Relaxed point defects in Zn2SnGeN4 (Pmn21)

Each is one defect in a periodic cell, named by the atoms that it adds and removes. Nearby atoms may have rearranged, and its site needn't be the most stable one. Unless it was free, the lattice is the bulk crystal's, which may come from another functional.

F in place of one N atom (FGe20N79Sn20Zn40, charge +2), relaxed in r2SCAN:
160
Lattice="-12.9741 0 0 -6.487 -5.7021 10.6695 -6.487 11.4042 5.3347" pbc="T T T"
N -6.488 3.847 1.878
N -12.972 3.87 1.873
N -11.233 0.944 2.047
N -1.741 0.946 2.047
N -8.208 0.972 2.045
N -4.767 0.973 2.045
N -9.738 3.655 2.066
N -3.239 3.657 2.067
Sn -12.974 1.914 2.389
Zn -14.616 4.773 2.64
Zn -11.329 4.774 2.64
Zn -14.608 -0.986 2.663
Zn -11.344 -0.989 2.664
Zn -8.118 -0.952 2.667
Zn -4.865 -0.95 2.668
Ge -9.719 1.88 2.67
Sn -6.487 1.947 2.659
Ge -3.256 1.881 2.669
Zn -8.114 4.762 2.661
Zn -4.864 4.763 2.663
N -16.194 1.88 4.544
N -9.755 1.878 4.545
N -16.227 7.56 4.543
N -9.719 7.56 4.544
F -12.975 2.144 4.602
N -14.506 -1.004 4.699
N -11.446 -1.004 4.7
N -8.016 -0.973 4.709
N -4.962 -0.973 4.71
N -6.487 2.049 4.729
N -14.516 4.735 4.688
N -11.432 4.736 4.688
N -8.011 4.729 4.7
N -4.964 4.729 4.701
N -12.973 7.749 4.735
N -6.486 7.748 4.736
Sn -16.24 -1.987 5.334
Sn -9.712 -1.987 5.334
Ge -6.488 -1.871 5.346
Zn -8.084 0.946 5.333
Zn -4.889 0.946 5.332
Ge -6.488 3.833 5.341
Zn -17.852 6.652 5.336
Zn -14.608 6.698 5.333
Zn -11.338 6.698 5.334
Zn -8.094 6.652 5.337
Sn -16.214 9.462 5.334
Ge -12.973 9.538 5.342
Sn -9.733 9.463 5.334
Ge -6.487 9.527 5.341
Ge -12.976 -1.891 5.352
Zn -14.834 0.783 5.412
Zn -11.118 0.785 5.412
Sn -16.237 3.771 5.356
Sn -9.711 3.77 5.356
Ge -12.974 4.112 5.427
N -12.974 -1.86 7.218
N -6.486 -1.857 7.222
N -12.973 3.845 7.225
N -6.489 3.84 7.21
N -19.463 9.537 7.214
N -12.976 9.546 7.214
N -16.214 -2.049 7.402
N -9.733 -2.049 7.402
N -17.736 0.979 7.367
N -14.69 0.981 7.368
N -11.256 0.98 7.368
N -8.21 0.978 7.368
N -16.213 3.659 7.413
N -9.738 3.658 7.413
N -17.743 6.668 7.37
N -14.687 6.667 7.366
N -11.262 6.669 7.366
N -8.208 6.669 7.37
N -16.213 9.344 7.403
N -9.74 9.347 7.405
Ge -16.212 -3.834 8.009
Sn -12.973 -3.768 8.007
Ge -9.735 -3.834 8.009
Sn -6.486 -3.759 8.014
Zn -14.599 -0.96 8.012
Zn -11.348 -0.961 8.01
Zn -17.828 -0.943 7.992
Zn -8.118 -0.945 7.994
Ge -16.225 1.879 8.023
Sn -12.972 1.931 8.009
Ge -9.72 1.878 8.023
Sn -6.486 1.943 8.006
Zn -17.845 4.756 8.009
Zn -14.626 4.769 8.037
Zn -11.321 4.771 8.036
Zn -8.108 4.758 8.008
Sn -19.462 7.631 8.003
Ge -16.218 7.559 8.004
Sn -12.975 7.648 8.01
Ge -9.732 7.561 8.004
N -16.21 -3.841 9.882
N -9.738 -3.84 9.883
N -16.211 1.862 9.884
N -9.736 1.861 9.885
N -16.215 7.531 9.876
N -9.736 7.531 9.876
N -17.925 -0.961 10.034
N -14.495 -0.968 10.039
N -11.453 -0.967 10.039
N -8.021 -0.962 10.035
N -20.985 4.722 10.038
N -17.938 4.722 10.039
N -14.498 4.726 10.05
N -11.45 4.726 10.049
N -12.974 -3.654 10.075
N -19.461 -3.648 10.109
N -19.461 2.044 10.072
N -12.974 2.048 10.062
N -19.463 7.742 10.072
N -12.976 7.75 10.078
Zn -17.816 -4.775 10.628
Zn -8.131 -4.775 10.628
Ge -19.46 -1.834 10.643
Zn -14.583 -4.758 10.669
Zn -11.364 -4.758 10.67
Sn -16.209 -1.938 10.663
Ge -12.973 -1.87 10.676
Sn -9.739 -1.937 10.663
Zn -14.589 0.948 10.675
Zn -11.358 0.949 10.677
Zn -17.842 0.959 10.671
Zn -8.104 0.958 10.67
Ge -19.461 3.829 10.675
Sn -16.221 3.762 10.68
Ge -12.974 3.83 10.68
Sn -9.727 3.762 10.68
Zn -21.077 6.634 10.671
Zn -17.85 6.635 10.672
Zn -14.583 6.641 10.683
Zn -11.369 6.642 10.683
N -19.459 3.849 12.546
N -12.971 3.839 12.548
N -21.178 0.978 12.708
N -17.74 0.98 12.708
N -14.692 0.974 12.706
N -11.254 0.974 12.706
N -22.701 3.656 12.744
N -16.216 3.657 12.744
N -21.179 6.674 12.708
N -17.742 6.674 12.708
N -14.69 6.676 12.723
N -11.257 6.676 12.722
Ge -22.706 1.873 13.34
Ge -16.212 1.874 13.341
Sn -12.973 1.94 13.339
Sn -19.459 1.953 13.333
Zn -11.343 4.75 13.335
Zn -21.084 4.757 13.34
Zn -17.832 4.756 13.339
Zn -14.596 4.75 13.336
N -24.424 4.722 15.376
N -20.985 4.73 15.378
N -17.936 4.73 15.377
N -14.498 4.722 15.377

F in place of one N atom (FGe8N31Sn8Zn16, charge +2), loosely relaxed in HSE06:
64
Lattice="6.487 5.7021 -5.3347 6.487 -5.7021 -5.3347 -6.487 5.7021 -5.3347" pbc="T T T"
N 6.487 3.821 -14.136
N 4.756 6.655 -13.952
Zn 4.864 4.719 -13.339
N 3.235 1.844 -11.477
N 9.74 1.844 -11.476
N 3.275 7.569 -11.468
N 6.487 2.038 -11.283
N 1.537 4.717 -11.289
N 4.956 4.678 -11.294
Zn 1.633 0.907 -10.709
Zn 11.341 0.907 -10.708
Zn 4.858 0.978 -10.669
Zn 8.116 0.978 -10.669
Sn 3.226 3.713 -10.667
Ge 6.487 3.801 -10.656
Zn 1.601 6.65 -10.676
Ge 0 9.514 -10.664
Zn 4.642 6.477 -10.589
N 6.487 -1.876 -8.783
N 6.487 3.823 -8.799
N 0 3.851 -8.808
N 3.251 -2.068 -8.604
N 9.723 -2.067 -8.604
N 1.73 0.951 -8.62
N 4.767 0.975 -8.624
N 8.205 0.974 -8.625
N 3.236 3.631 -8.609
N -1.721 6.679 -8.631
N 1.721 6.679 -8.631
N 4.779 6.68 -8.623
Sn 0.004 1.914 -8.28
Zn 1.623 -0.984 -8.005
Zn 4.828 -0.941 -7.985
Zn 8.145 -0.942 -7.984
Ge 3.248 1.867 -8
Sn 6.487 1.937 -8.003
Ge 9.723 1.868 -7.999
Zn 4.863 4.727 -8.001
Zn -1.641 4.758 -8.025
Zn 1.642 4.757 -8.025
Ge -3.237 7.568 -8.001
Sn 0 7.636 -8.009
Ge 3.237 7.568 -8
N 3.213 1.867 -6.134
F 0 2.153 -6.091
N 1.531 -1.024 -5.96
N 4.951 -0.985 -5.955
N -4.959 4.694 -5.961
N -1.539 4.711 -5.967
N 1.54 4.711 -5.967
N 4.959 4.694 -5.96
N 6.487 -3.646 -5.923
N 6.487 2.046 -5.949
Ge 6.487 -1.849 -5.356
Sn 3.26 -1.988 -5.333
Zn 1.846 0.775 -5.257
Zn 4.886 0.948 -5.341
Sn -3.257 3.743 -5.316
Sn 3.257 3.743 -5.316
Ge 0 4.099 -5.238
N 3.252 -2.072 -3.275
N 1.709 0.977 -3.29
Zn 1.625 -0.975 -2.666
Sn 0.001 1.927 -2.652

F in place of one N atom (FGe8N31Sn8Zn16, charge +1, atomic moments summing to 0.7 μB), relaxed in HSE06:
64
Lattice="6.487 5.7021 -5.3347 6.487 -5.7021 -5.3347 -6.487 5.7021 -5.3347" pbc="T T T"
N 6.487 3.82 -14.146
N 4.73 6.645 -14.032
Zn 4.858 4.741 -13.367
N 3.243 1.848 -11.487
N 9.731 1.848 -11.487
N 3.274 7.565 -11.49
N 6.487 2.043 -11.295
N 1.543 4.713 -11.288
N 4.954 4.68 -11.312
Zn 1.609 0.923 -10.727
Zn 11.365 0.923 -10.727
Zn 4.857 0.968 -10.681
Zn 8.117 0.969 -10.682
Sn 3.229 3.714 -10.671
Ge 6.487 3.808 -10.671
Zn 1.605 6.643 -10.685
Zn 4.667 6.495 -10.61
N 0 3.814 -8.84
N 6.487 3.829 -8.813
N 6.487 -1.799 -8.716
N 1.757 0.943 -8.697
N 3.251 -2.078 -8.623
N 9.723 -2.077 -8.623
N 4.776 0.984 -8.636
N 8.198 0.984 -8.637
N 3.243 3.634 -8.615
N -1.714 6.669 -8.636
N 1.714 6.669 -8.637
N 4.771 6.681 -8.627
Sn 0 1.888 -8.095
Zn 1.63 -0.961 -8.032
Zn 4.812 -0.925 -7.973
Zn 8.162 -0.925 -7.973
Ge 3.238 1.857 -8.029
Sn 6.487 1.944 -8.015
Ge 9.736 1.858 -8.03
Zn -1.61 4.729 -8.04
Zn 1.61 4.729 -8.04
Zn 4.861 4.735 -8.012
Ge -3.232 7.561 -8.008
Sn 0 7.635 -8.021
Ge 3.232 7.561 -8.008
N 3.214 1.863 -6.155
N 6.487 -3.647 -5.983
N 1.534 -1.022 -5.977
N 4.944 -0.989 -5.954
N 6.487 2.044 -5.958
N -4.959 4.688 -5.975
N -1.527 4.701 -5.967
N 1.528 4.702 -5.967
N 4.959 4.688 -5.976
Ge 6.487 -1.875 -5.362
F 0.001 2.155 -5.449
Sn 3.258 -1.988 -5.336
Zn 1.821 0.793 -5.275
Zn 4.883 0.941 -5.35
Sn -3.252 3.743 -5.337
Sn 3.251 3.743 -5.337
Ge 6.487 3.812 -5.339
Ge 0.001 4.082 -5.189
N 3.245 -2.068 -3.28
N 1.716 0.978 -3.292
Zn 1.626 -0.967 -2.677
Sn 0 1.957 -2.701

F in place of one N atom (FGe8N31Sn8Zn16), relaxed in HSE06:
64
Lattice="6.487 5.7021 -5.3347 6.487 -5.7021 -5.3347 -6.487 5.7021 -5.3347" pbc="T T T"
N 6.487 3.841 -14.127
N 4.837 6.742 -13.929
Zn 4.871 4.795 -13.357
Ge 3.268 7.571 -13.35
N 3.232 1.836 -11.455
N 9.742 1.836 -11.455
N 3.256 7.589 -11.477
N 1.539 4.726 -11.357
N 6.487 2.06 -11.277
N 4.929 4.649 -11.311
Zn 1.556 0.965 -10.666
Zn 4.872 0.962 -10.669
Zn 8.102 0.962 -10.669
Zn 11.419 0.965 -10.666
Sn 3.209 3.708 -10.687
Ge 6.487 3.829 -10.66
Zn 1.594 6.65 -10.699
Ge 0 9.532 -10.653
Zn 4.571 6.444 -10.567
N 0 3.908 -8.902
N 6.487 3.851 -8.795
N 3.239 -2.053 -8.615
N 9.735 -2.052 -8.615
N 1.651 1.039 -8.594
N 4.766 0.991 -8.627
N 8.208 0.991 -8.627
N 3.242 3.639 -8.626
N -1.706 6.716 -8.649
N 1.706 6.716 -8.649
N 4.706 6.655 -8.58
Zn 4.883 -0.966 -8.075
Zn 8.091 -0.966 -8.074
Zn -1.635 4.782 -8.07
Zn 1.635 4.782 -8.07
Zn 1.616 -0.907 -8.022
Ge 3.22 1.869 -8.015
Sn 6.487 1.956 -8.019
Zn 4.845 4.737 -7.979
Ge -3.222 7.581 -7.98
Ge 3.222 7.581 -7.98
Sn 0 7.661 -8.002
Sn 0 2.133 -7.84
N 6.487 -3.622 -6.062
N 3.231 1.887 -6.143
N 1.558 -1.054 -5.976
N 4.948 -0.976 -6.023
N 6.487 2.068 -5.963
N -1.563 4.763 -6.013
N 1.563 4.764 -6.013
N -4.963 4.717 -5.938
N 4.963 4.717 -5.938
Ge 0 3.844 -5.542
Sn 3.279 -1.994 -5.352
Ge 6.487 -1.866 -5.408
Zn 4.893 0.948 -5.365
Sn -3.238 3.772 -5.333
Sn 3.238 3.772 -5.333
Zn 1.916 0.742 -5.233
F 0 1.318 -5.199
N 0 3.789 -3.643
N 3.246 -2.064 -3.292
N 1.781 0.952 -3.246
Sn 0 1.909 -2.81
Zn 1.643 -0.966 -2.644

F in place of one N atom (FGe8N31Sn8Zn16, charge -2), loosely relaxed in HSE06:
64
Lattice="6.487 5.7021 -5.3347 6.487 -5.7021 -5.3347 -6.487 5.7021 -5.3347" pbc="T T T"
N 6.487 3.853 -14.136
N 4.701 6.668 -14.065
Zn 4.844 4.799 -13.377
N 3.253 1.872 -11.47
N 9.721 1.874 -11.472
N 3.238 7.61 -11.495
N 6.487 2.1 -11.281
N 1.534 4.733 -11.314
N 4.912 4.667 -11.324
Zn 1.59 0.958 -10.724
Zn 4.879 0.982 -10.66
Zn 8.096 0.983 -10.66
Zn 11.382 0.958 -10.726
Sn 3.208 3.727 -10.674
Ge 6.487 3.875 -10.679
Zn 1.593 6.661 -10.691
Ge 0.001 9.539 -10.665
Zn 4.573 6.494 -10.6
N 0 3.795 -8.864
N 6.487 -1.837 -8.836
N 6.487 3.872 -8.813
N 1.783 0.968 -8.728
N 3.245 -2.053 -8.635
N 9.729 -2.054 -8.634
N 4.793 1.007 -8.619
N 8.18 1.006 -8.619
N 3.243 3.649 -8.624
N -1.691 6.703 -8.645
N 1.691 6.704 -8.647
N 4.682 6.674 -8.575
Zn 1.642 -0.902 -8.041
Zn 4.878 -0.945 -8.034
Zn 8.096 -0.945 -8.034
Ge 3.232 1.865 -8.042
Ge 9.741 1.864 -8.043
Sn 6.486 1.977 -8.012
Zn -1.587 4.742 -8.035
Zn 1.588 4.743 -8.035
Zn 4.84 4.754 -8.001
Ge -3.202 7.595 -7.986
Ge 3.202 7.596 -7.987
Sn 0 7.673 -8
Sn -0.002 1.899 -7.823
N 3.25 1.909 -6.159
N 6.487 -3.642 -6.064
N 1.575 -1.036 -5.989
N 4.953 -0.968 -5.98
N 6.487 2.07 -5.952
N -4.967 4.703 -5.971
N 4.969 4.703 -5.972
N -1.553 4.821 -5.988
N 1.556 4.823 -5.989
Ge 0.003 3.766 -5.462
Ge 6.487 -1.893 -5.373
Zn 4.894 0.959 -5.355
Sn -3.21 3.81 -5.354
Sn 3.212 3.811 -5.354
Sn 3.279 -1.974 -5.34
Zn 1.915 0.792 -5.264
F 0.001 1.056 -4.995
N 3.244 -2.053 -3.289
N 1.805 0.971 -3.239
Sn 0 1.938 -2.823
Zn 1.647 -0.949 -2.666

F in place of one N atom (FGe8N31Sn8Zn16, charge -1, atomic moments summing to 0.7 μB), loosely relaxed in HSE06:
64
Lattice="6.487 5.7021 -5.3347 6.487 -5.7021 -5.3347 -6.487 5.7021 -5.3347" pbc="T T T"
N 6.487 3.845 -14.131
N 4.772 6.705 -13.996
Zn 4.858 4.796 -13.367
N 3.24 1.853 -11.463
N 9.734 1.854 -11.464
N 3.249 7.599 -11.485
N 6.487 2.078 -11.28
N 1.538 4.73 -11.34
N 4.924 4.656 -11.316
Zn 1.571 0.96 -10.693
Zn 4.874 0.975 -10.664
Zn 8.101 0.975 -10.665
Zn 11.403 0.959 -10.694
Sn 3.208 3.717 -10.681
Ge 6.487 3.847 -10.668
Zn 1.596 6.655 -10.696
Ge 0 9.533 -10.658
Zn 4.571 6.462 -10.577
N 0 3.858 -8.888
N 6.487 3.858 -8.803
N 1.714 1.003 -8.661
N 3.242 -2.054 -8.624
N 9.732 -2.055 -8.624
N 4.779 0.997 -8.624
N 8.195 0.997 -8.625
N 3.243 3.641 -8.624
N -1.7 6.71 -8.649
N 1.7 6.71 -8.649
N 4.696 6.661 -8.575
Zn 4.881 -0.957 -8.056
Zn 8.094 -0.957 -8.056
Zn -1.613 4.764 -8.055
Zn 1.613 4.764 -8.055
Zn 1.628 -0.906 -8.031
Ge 3.226 1.864 -8.028
Ge 9.748 1.863 -8.028
Sn 6.487 1.963 -8.014
Zn 4.843 4.741 -7.988
Ge -3.212 7.586 -7.983
Ge 3.213 7.586 -7.984
Sn 0 7.665 -8.003
Sn -0.001 2.028 -7.835
N 3.238 1.897 -6.15
N 6.487 -3.631 -6.061
N 1.563 -1.046 -5.981
N 4.949 -0.972 -6.006
N 6.487 2.067 -5.957
N -4.966 4.707 -5.954
N 4.967 4.707 -5.954
N -1.564 4.798 -6.002
N 1.564 4.799 -6.003
Ge 0.001 3.828 -5.506
Ge 6.487 -1.876 -5.394
Zn 4.891 0.953 -5.361
Sn 3.279 -1.985 -5.346
Sn -3.225 3.79 -5.342
Sn 3.226 3.79 -5.342
Zn 1.917 0.76 -5.241
F 0 1.226 -5.096
N 0 3.825 -3.578
N 3.244 -2.061 -3.29
N 1.791 0.959 -3.24
Sn 0 1.923 -2.814
Zn 1.644 -0.961 -2.653

Mn in place of one Zn atom (Ge8MnN32Sn8Zn15, charge +1, atomic moments summing to 3.7 μB), relaxed in r2SCAN:
64
Lattice="6.487 5.7021 -5.3347 6.487 -5.7021 -5.3347 -6.487 5.7021 -5.3347" pbc="T T T"
N 6.486 3.84 -14.127
N 4.768 6.679 -13.97
Zn 4.859 4.756 -13.348
N 3.161 1.847 -11.473
N 3.249 7.549 -11.462
N 9.759 1.857 -11.45
N 6.457 2.04 -11.268
N 1.527 4.745 -11.301
N 4.96 4.719 -11.306
Zn 4.857 0.935 -10.664
Zn 11.367 0.932 -10.663
Mn 1.598 0.972 -10.711
Zn 8.101 0.952 -10.672
Sn 3.239 3.79 -10.662
Ge 6.484 3.828 -10.662
Zn 4.872 6.641 -10.67
Zn 1.618 6.663 -10.665
Ge 0.002 9.523 -10.658
Ge 0.01 3.876 -10.644
N 6.488 -1.845 -8.789
N 6.486 3.842 -8.792
N 0.001 3.855 -8.781
N 1.695 0.975 -8.658
N 3.245 -2.051 -8.598
N 9.729 -2.048 -8.605
N 4.753 0.973 -8.635
N 8.204 0.977 -8.637
N 3.238 3.651 -8.6
N -1.725 6.674 -8.631
N 1.723 6.678 -8.623
N 4.767 6.672 -8.623
Zn 1.627 -0.957 -8.007
Zn 4.852 -0.945 -8.004
Zn 8.119 -0.936 -8.01
Ge 3.236 1.872 -7.997
Sn 6.481 1.938 -8.008
Ge 9.726 1.869 -7.999
Sn -0.016 1.955 -7.985
Zn 4.861 4.749 -8.004
Zn -1.636 4.757 -7.997
Zn 1.632 4.763 -7.992
Sn -0.001 7.642 -8.007
Ge 3.246 7.574 -7.992
N 3.236 1.855 -6.128
N 1.52 -0.984 -5.972
N 4.966 -0.981 -5.965
N -1.523 4.731 -5.962
N 1.529 4.736 -5.96
N 4.977 4.729 -5.966
N 6.569 -3.641 -5.928
N 6.49 2.049 -5.938
N -0.001 2.053 -5.922
N -4.939 4.734 -5.947
Zn 1.609 0.937 -5.351
Sn 3.242 -1.938 -5.327
Zn 4.87 0.948 -5.345
Sn -3.222 3.737 -5.33
Ge 0.006 3.842 -5.328
Sn 3.247 3.764 -5.344
N 3.246 -2.05 -3.262
N 1.714 0.961 -3.307
Zn 1.632 -0.96 -2.674
Sn 0.001 1.949 -2.71
Ge 3.233 1.869 -2.705

Mn in place of one Zn atom (Ge8MnN32Sn8Zn15, charge -1, atomic moments summing to 3.9 μB), relaxed in r2SCAN:
64
Lattice="6.487 5.7021 -5.3347 6.487 -5.7021 -5.3347 -6.487 5.7021 -5.3347" pbc="T T T"
N 6.489 3.839 -14.13
N 4.767 6.672 -13.971
Zn 4.861 4.754 -13.341
Ge 3.245 7.566 -13.332
N 3.259 1.881 -11.47
N 9.73 1.858 -11.46
N 3.249 7.549 -11.462
N 6.488 2.055 -11.268
N 1.516 4.739 -11.302
N 4.972 4.738 -11.305
Mn 1.609 0.919 -10.664
Zn 11.363 0.949 -10.672
Zn 4.872 0.954 -10.668
Zn 8.1 0.953 -10.671
Sn 3.244 3.782 -10.671
Ge 6.486 3.837 -10.664
Zn 1.613 6.654 -10.672
Zn 4.877 6.651 -10.669
N 6.486 -1.844 -8.795
N -0.004 3.846 -8.796
N 6.484 3.84 -8.795
N 3.243 -2.056 -8.602
N 9.73 -2.044 -8.605
N 1.722 0.969 -8.596
N 4.758 0.974 -8.632
N 8.212 0.97 -8.636
N 3.243 3.65 -8.601
N -1.723 6.67 -8.633
N 1.724 6.671 -8.635
N 4.762 6.669 -8.635
Zn 1.63 -0.957 -7.996
Zn 4.851 -0.945 -8.005
Zn 8.118 -0.945 -8.002
Sn -0.005 1.944 -7.992
Ge 3.245 1.872 -7.981
Sn 6.487 1.932 -8.005
Zn -1.634 4.753 -8.005
Zn 1.628 4.753 -8.009
Zn 4.858 4.752 -8.004
Ge -3.238 7.578 -8.004
Sn 0 7.633 -8.004
Ge 3.243 7.566 -7.996
N 3.24 1.87 -6.113
N 1.52 -0.966 -5.962
N 4.958 -0.959 -5.97
N -4.967 4.672 -5.989
N -1.523 4.739 -5.969
N 1.516 4.741 -5.973
N 4.973 4.732 -5.968
N 6.471 -3.626 -5.948
N 6.476 2.035 -5.936
N -0.001 2.062 -5.924
Sn 3.243 -1.935 -5.34
Ge 6.479 -1.852 -5.333
Zn 1.612 0.954 -5.332
Zn 4.863 0.95 -5.332
Sn -3.235 3.75 -5.339
Ge -0.002 3.848 -5.33
Sn 3.241 3.781 -5.339
Ge 6.483 3.814 -5.332
N 3.247 -2.058 -3.271
N 1.724 0.972 -3.294
Zn 1.631 -0.956 -2.686
Sn -0.006 1.947 -2.682

Mn in place of one Zn atom (Ge8MnN32Sn8Zn15, atomic moments summing to 4.6 μB), relaxed in r2SCAN:
64
Lattice="6.487 5.7021 -5.3347 6.487 -5.7021 -5.3347 -6.487 5.7021 -5.3347" pbc="T T T"
N 6.488 3.839 -14.13
N 4.771 6.677 -13.969
Zn 4.861 4.756 -13.342
Ge 3.245 7.57 -13.333
N 3.262 1.88 -11.474
N 9.731 1.856 -11.46
N 3.249 7.545 -11.463
N 6.488 2.049 -11.269
N 1.521 4.733 -11.3
N 4.968 4.733 -11.303
Mn 1.608 0.923 -10.669
Zn 4.871 0.95 -10.669
Zn 11.363 0.946 -10.673
Zn 8.101 0.95 -10.672
Sn 3.245 3.773 -10.671
Ge 6.486 3.832 -10.666
Zn 4.878 6.647 -10.671
Zn 1.613 6.651 -10.673
N 6.486 -1.845 -8.795
N -0.004 3.85 -8.795
N 6.484 3.841 -8.796
N 3.244 -2.053 -8.603
N 9.73 -2.039 -8.608
N 1.717 0.975 -8.593
N 4.762 0.978 -8.63
N 8.208 0.974 -8.634
N 3.243 3.655 -8.601
N -1.72 6.676 -8.632
N 1.72 6.676 -8.633
N 4.766 6.675 -8.633
Zn 1.628 -0.955 -7.999
Zn 4.852 -0.942 -8.005
Zn 8.117 -0.943 -8.003
Ge 3.245 1.877 -7.983
Sn 6.487 1.94 -8.005
Sn -0.006 1.952 -7.992
Zn -1.635 4.757 -8.005
Zn 1.628 4.757 -8.008
Zn 4.86 4.756 -8.006
Sn 0 7.642 -8.001
Ge 3.244 7.57 -7.996
N 3.241 1.868 -6.114
N 1.524 -0.973 -5.961
N 4.953 -0.962 -5.968
N -4.963 4.668 -5.986
N -1.528 4.732 -5.966
N 1.521 4.736 -5.969
N 4.969 4.728 -5.967
N 6.467 -3.626 -5.949
N 6.478 2.031 -5.937
N -0.001 2.058 -5.924
Sn 3.244 -1.944 -5.34
Ge 6.477 -1.854 -5.332
Zn 1.613 0.95 -5.336
Zn 4.864 0.948 -5.333
Sn -3.236 3.74 -5.338
Ge -0.001 3.843 -5.33
Sn 3.242 3.773 -5.339
Ge 6.482 3.81 -5.333
N 3.247 -2.054 -3.272
N 1.72 0.977 -3.294
Zn 1.631 -0.953 -2.685
Ge 3.249 1.882 -2.671
Sn -0.005 1.954 -2.679

Mn in place of one Zn atom (Ge8MnN32Sn8Zn15, charge +2, atomic moments summing to 2.9 μB), relaxed in r2SCAN:
64
Lattice="6.487 5.7021 -5.3347 6.487 -5.7021 -5.3347 -6.487 5.7021 -5.3347" pbc="T T T"
N 6.488 3.861 -14.138
N 4.76 6.679 -13.965
Zn 4.85 4.758 -13.344
N 9.755 1.87 -11.46
N 3.229 7.575 -11.465
N 3.123 1.774 -11.425
N 6.457 2.049 -11.279
N 1.532 4.722 -11.297
N 4.945 4.715 -11.308
Mn 1.608 0.94 -10.672
Zn 4.898 0.925 -10.651
Zn 11.322 0.919 -10.653
Zn 8.102 0.952 -10.68
Ge 6.482 3.836 -10.672
Zn 4.851 6.646 -10.67
Zn 1.618 6.657 -10.664
Sn 3.24 3.777 -10.647
Ge 0.029 3.855 -10.621
N 6.491 -1.863 -8.775
N 6.481 3.849 -8.802
N 0.006 3.857 -8.768
N 1.707 1.049 -8.727
N 9.729 -2.069 -8.576
N 3.237 -2.033 -8.613
N 4.767 0.971 -8.629
N 8.205 0.97 -8.641
N 3.243 3.662 -8.59
N -1.721 6.674 -8.627
N 1.72 6.679 -8.627
N 4.76 6.679 -8.626
Zn 1.625 -0.951 -8.023
Zn 4.863 -0.95 -8.005
Zn 8.119 -0.941 -8.006
Ge 3.272 1.893 -7.99
Sn 6.495 1.946 -8.013
Ge 9.718 1.875 -8.005
Sn -0.038 1.967 -7.977
Zn -1.633 4.759 -7.998
Zn 1.635 4.77 -7.977
Zn 4.859 4.76 -8.005
Ge 3.239 7.584 -8.002
Sn 0.002 7.652 -8.017
N 3.248 1.838 -6.128
N 1.519 -0.972 -5.997
N 4.994 -1.008 -5.967
N -1.51 4.732 -5.963
N 4.946 4.73 -5.967
N -4.962 4.831 -5.982
N 6.612 -3.732 -5.887
N -0.007 2.04 -5.919
N 6.508 2.074 -5.939
N 1.529 4.726 -5.946
Zn 1.611 0.939 -5.356
Sn 3.243 -1.931 -5.336
Zn 4.888 0.939 -5.342
Sn 3.236 3.745 -5.323
Sn -3.217 3.763 -5.343
Ge 0.009 3.83 -5.317
Ge 6.458 3.845 -5.33
N 3.245 -2.043 -3.267
N 1.713 0.955 -3.318
Zn 1.628 -0.958 -2.72
Ge 3.228 1.843 -2.698
Sn 0.003 1.926 -2.707
